Relaxed structures from a DFT study of a free-standing (100) film of 8 cation layers cut from anatase (I41/amd) TiO2; 2×1 cell, with 4 HF taken up on each face per 72 Å² cell

They can include metastable forms, forms that only their symmetry keeps from distorting, and reference structures, such as a clean host or a free molecule. Many lattices were held, and may come from another functional. Learned potentials proposed many of the starting structures, and made any amorphous part.

A film (8 F, 8 H, 64 O and 32 Ti atoms), relaxed in r2SCAN+rVV10:
112
Lattice="7.5494 0 0 0 9.5298 0 0 0 31.9" pbc="T T F"
H 2.994 0.803 7.006
H 4.532 0.832 7.021
O 3.771 0.268 7.249
F 5.517 2.443 7.506
F 2.008 2.451 7.5
F 7.537 9.265 7.464
H 1.901 4.887 8.572
H 5.643 4.88 8.563
Ti 7.54 0.001 9.22
O 1.897 0.326 9.289
O 5.633 0.326 9.294
Ti 1.922 2.315 9.308
Ti 5.613 2.311 9.318
O 1.84 4.307 9.337
O 5.694 4.304 9.332
F 7.544 7.506 9.343
O 3.766 7.587 9.323
O 7.541 1.903 9.353
Ti 3.765 9.389 9.373
O 3.763 1.986 9.516
Ti 3.77 7.143 11.127
O 1.832 2.806 11.232
O 5.697 2.807 11.234
O 3.768 5.158 11.222
O 1.873 6.74 11.18
O 5.662 6.741 11.177
O 3.766 9.139 11.233
O 7.539 9.092 11.203
Ti 1.878 4.766 11.292
Ti 5.658 4.758 11.284
O 7.541 5.162 11.292
Ti 7.541 7.144 11.293
Ti 7.541 0.003 13.062
O 1.879 0.394 13.096
O 5.651 0.395 13.102
O 3.765 1.98 13.105
O 7.541 1.967 13.127
Ti 1.884 2.375 13.087
Ti 5.647 2.372 13.112
O 1.902 4.37 13.134
O 5.633 4.373 13.13
O 3.767 7.545 13.107
O 7.543 7.527 13.112
Ti 3.764 9.503 13.121
O 1.878 2.776 15.004
O 5.653 2.782 15.007
Ti 5.656 4.747 15.025
Ti 1.881 4.762 15.048
O 3.769 5.161 15.025
O 7.542 5.153 15.015
O 1.878 6.739 15.006
O 5.658 6.742 15.001
Ti 3.772 7.134 14.973
Ti 7.54 7.139 15.038
O 3.764 9.128 14.998
O 7.542 9.115 14.986
Ti 7.541 9.527 16.849
O 1.88 0.388 16.883
O 5.653 0.396 16.872
O 3.764 1.977 16.896
O 7.543 1.973 16.891
Ti 1.883 2.374 16.86
Ti 5.651 2.37 16.924
O 1.878 4.35 16.911
O 5.657 4.363 16.9
O 3.767 7.547 16.89
O 7.543 7.541 16.893
Ti 3.766 9.511 16.872
O 1.878 2.761 18.785
O 5.654 2.78 18.791
Ti 5.655 4.737 18.777
Ti 1.879 4.768 18.835
O 3.768 5.159 18.797
O 7.54 5.159 18.802
O 1.879 6.731 18.77
O 5.655 6.745 18.792
Ti 3.774 7.136 18.786
Ti 7.536 7.139 18.811
O 3.788 9.138 18.768
O 7.519 9.134 18.763
Ti 7.542 0 20.605
O 1.879 0.397 20.606
Ti 1.88 2.379 20.604
Ti 3.762 9.522 20.614
O 5.652 0.392 20.676
O 3.758 1.975 20.72
O 7.547 1.975 20.717
O 1.879 4.327 20.695
O 5.653 4.374 20.665
O 0.037 7.57 20.666
O 3.721 7.57 20.663
Ti 5.651 2.378 20.771
O 5.654 6.75 22.382
Ti 5.653 4.624 22.525
O 1.876 6.667 22.546
F 1.875 2.74 22.554
O 5.653 2.822 22.575
O 3.784 5.09 22.603
O 7.52 5.09 22.61
Ti 3.806 7.076 22.58
Ti 7.497 7.079 22.591
O 0.031 9.071 22.562
O 3.726 9.068 22.566
Ti 1.877 4.765 22.678
H 3.776 0.115 23.334
H 7.519 0.122 23.326
F 1.879 4.498 24.433
F 3.899 7.205 24.393
F 7.407 7.215 24.399
O 5.643 5.032 24.649
H 4.883 5.6 24.874
H 6.421 5.564 24.894

A film (8 F, 8 H, 64 O and 32 Ti atoms), relaxed in r2SCAN+rVV10:
112
Lattice="7.5494 0 0 0 9.5298 0 0 0 31.9" pbc="T T F"
H 0.763 0.823 6.987
H 6.775 0.845 6.999
O 7.538 0.284 7.229
F 1.75 2.466 7.484
F 5.79 2.461 7.488
F 3.768 9.28 7.451
H 5.678 4.897 8.548
H 1.874 4.902 8.552
Ti 3.77 0.018 9.206
O 1.863 0.344 9.276
O 5.675 0.344 9.278
O 3.769 1.921 9.336
Ti 1.839 2.332 9.291
Ti 5.695 2.332 9.299
O 1.923 4.323 9.319
O 5.619 4.322 9.317
F 3.77 7.523 9.33
O 7.546 7.608 9.302
Ti 7.544 9.413 9.357
O 7.545 2.002 9.498
Ti 7.544 7.159 11.099
O 1.927 2.823 11.213
O 5.613 2.823 11.215
O 7.546 5.175 11.204
O 1.891 6.757 11.161
O 5.651 6.758 11.161
O 3.77 9.109 11.189
O 7.543 9.154 11.216
Ti 1.886 4.783 11.274
Ti 5.656 4.774 11.275
O 3.771 5.18 11.276
Ti 3.773 7.159 11.278
Ti 3.771 0.016 13.046
O 1.882 0.408 13.084
O 5.658 0.408 13.088
O 3.77 1.981 13.104
O 7.546 1.993 13.084
Ti 1.88 2.389 13.07
Ti 5.662 2.391 13.092
O 1.864 4.384 13.116
O 5.681 4.385 13.114
O 3.771 7.542 13.098
O 7.549 7.557 13.085
Ti 7.544 9.525 13.105
Ti 7.543 7.141 14.929
O 1.886 2.786 14.983
O 5.655 2.789 14.986
Ti 1.884 4.768 15.029
Ti 5.659 4.753 15.032
O 3.772 5.164 15.001
O 7.547 5.169 15.004
O 1.887 6.749 14.987
O 5.658 6.752 14.984
Ti 3.776 7.145 15.023
O 3.769 9.127 14.975
O 7.544 9.136 14.982
Ti 1.885 2.375 16.846
Ti 3.774 9.527 16.83
Ti 7.542 0.003 16.857
O 1.884 0.391 16.873
O 5.657 0.395 16.873
O 3.77 1.978 16.87
O 7.546 1.976 16.862
Ti 5.657 2.388 16.904
O 1.884 4.352 16.891
O 5.659 4.363 16.884
O 0.001 7.548 16.864
O 3.776 7.55 16.88
Ti 7.544 7.118 18.7
O 1.875 2.752 18.759
O 5.671 2.774 18.768
Ti 1.889 4.748 18.812
Ti 5.66 4.726 18.819
O 0 5.151 18.78
O 3.772 5.155 18.77
O 1.887 6.724 18.75
O 5.663 6.74 18.771
Ti 3.779 7.12 18.802
O 3.776 9.131 18.764
O 7.529 9.132 18.76
Ti 7.518 0.013 20.602
O 3.774 1.955 20.627
Ti 1.901 2.35 20.6
O 0.047 7.539 20.619
Ti 3.768 9.493 20.585
O 1.884 0.375 20.69
O 5.654 0.364 20.718
O 7.541 1.956 20.652
O 1.913 4.306 20.67
O 5.622 4.366 20.657
O 3.752 7.547 20.659
Ti 5.644 2.401 20.75
O 7.533 5.12 22.402
Ti 7.52 7.053 22.401
O 1.874 6.723 22.55
O 5.666 6.81 22.521
F 3.76 9.107 22.529
O 1.913 2.778 22.559
O 5.653 2.804 22.557
Ti 1.875 4.767 22.622
O 3.785 5.142 22.585
Ti 3.811 7.078 22.635
O 7.535 9.05 22.581
Ti 5.657 4.604 22.653
H 6.967 9.513 23.207
H 2.003 2.19 23.314
F 1.753 4.626 24.408
F 3.748 7.356 24.388
F 5.833 4.836 24.455
O 7.495 6.962 24.565
H 6.839 6.271 24.799
H 0.791 6.64 24.913

A film (8 F, 8 H, 64 O and 32 Ti atoms), relaxed in r2SCAN+rVV10:
112
Lattice="7.5494 0 0 0 9.5298 0 0 0 31.9" pbc="T T F"
H 0.777 0.693 7.005
H 6.786 0.735 7.022
O 7.545 0.189 7.291
F 3.778 9.457 7.342
F 5.851 2.45 7.521
F 1.709 2.46 7.516
H 1.86 4.888 8.57
H 5.705 4.882 8.562
Ti 3.778 9.356 9.122
O 1.885 0.322 9.266
O 5.671 0.322 9.271
O 3.777 1.974 9.339
Ti 1.937 2.318 9.306
Ti 5.618 2.315 9.315
O 1.89 4.31 9.338
O 5.667 4.308 9.333
F 0.005 7.588 9.324
O 3.778 7.553 9.299
Ti 0.004 0.058 9.446
O 0.005 1.918 9.568
Ti 3.78 7.192 11.098
O 1.93 2.814 11.229
O 5.626 2.814 11.231
O 1.879 6.752 11.158
O 5.678 6.753 11.155
O 0.003 9.109 11.247
O 3.778 9.15 11.193
Ti 1.909 4.776 11.293
Ti 5.647 4.768 11.284
O 0.003 5.168 11.27
O 3.779 5.18 11.255
Ti 0.002 7.119 11.307
Ti 3.777 9.496 13.026
Ti 0.004 0.025 13.147
O 1.889 0.402 13.095
O 5.666 0.403 13.101
O 0.004 1.979 13.108
O 3.776 1.985 13.127
Ti 1.906 2.381 13.088
Ti 5.648 2.378 13.113
O 1.885 4.378 13.132
O 5.673 4.381 13.128
O 0.005 7.524 13.116
O 3.778 7.552 13.093
O 1.885 2.783 15.003
O 5.669 2.789 15.005
Ti 1.9 4.769 15.049
Ti 5.657 4.753 15.026
O 0.003 5.163 15.033
O 3.779 5.161 15.008
O 1.892 6.745 15.003
O 5.665 6.749 14.998
Ti 0 7.123 15.046
Ti 3.781 7.163 14.958
O 0.005 9.121 14.998
O 3.775 9.129 14.986
Ti 3.776 9.51 16.835
Ti 0.002 0.006 16.883
O 1.888 0.393 16.882
O 5.665 0.4 16.871
O 0.004 1.978 16.896
O 3.774 1.982 16.886
Ti 1.895 2.378 16.859
Ti 5.657 2.374 16.923
O 1.896 4.355 16.91
O 5.661 4.368 16.899
O 0.004 7.546 16.897
O 3.778 7.549 16.884
O 1.89 2.765 18.783
O 5.663 2.783 18.788
Ti 5.663 4.742 18.776
Ti 1.895 4.772 18.834
O 0.003 5.162 18.798
O 3.78 5.162 18.797
O 1.891 6.735 18.767
O 5.666 6.748 18.789
Ti 3.785 7.149 18.778
Ti 7.548 7.134 18.813
O 3.799 9.14 18.761
O 7.529 9.139 18.768
Ti 0.003 0.005 20.617
O 1.889 0.4 20.605
Ti 1.892 2.382 20.603
Ti 3.772 9.522 20.599
O 5.664 0.395 20.674
O 0.009 1.977 20.717
O 3.769 1.979 20.715
O 1.891 4.33 20.693
O 5.668 4.377 20.663
O 0.05 7.573 20.666
O 3.734 7.573 20.659
Ti 5.66 2.38 20.769
O 5.668 6.751 22.379
Ti 5.666 4.626 22.523
O 1.891 6.669 22.544
F 1.89 2.742 22.553
O 5.664 2.824 22.572
O 3.798 5.092 22.6
O 7.534 5.091 22.609
Ti 3.821 7.082 22.576
Ti 7.512 7.076 22.59
O 0.042 9.072 22.564
O 3.739 9.07 22.56
Ti 1.894 4.767 22.677
H 3.791 0.117 23.328
H 7.53 0.121 23.329
F 1.894 4.501 24.433
F 3.915 7.207 24.39
F 7.422 7.215 24.397
O 5.656 5.034 24.646
H 4.899 5.606 24.869
H 6.436 5.56 24.895
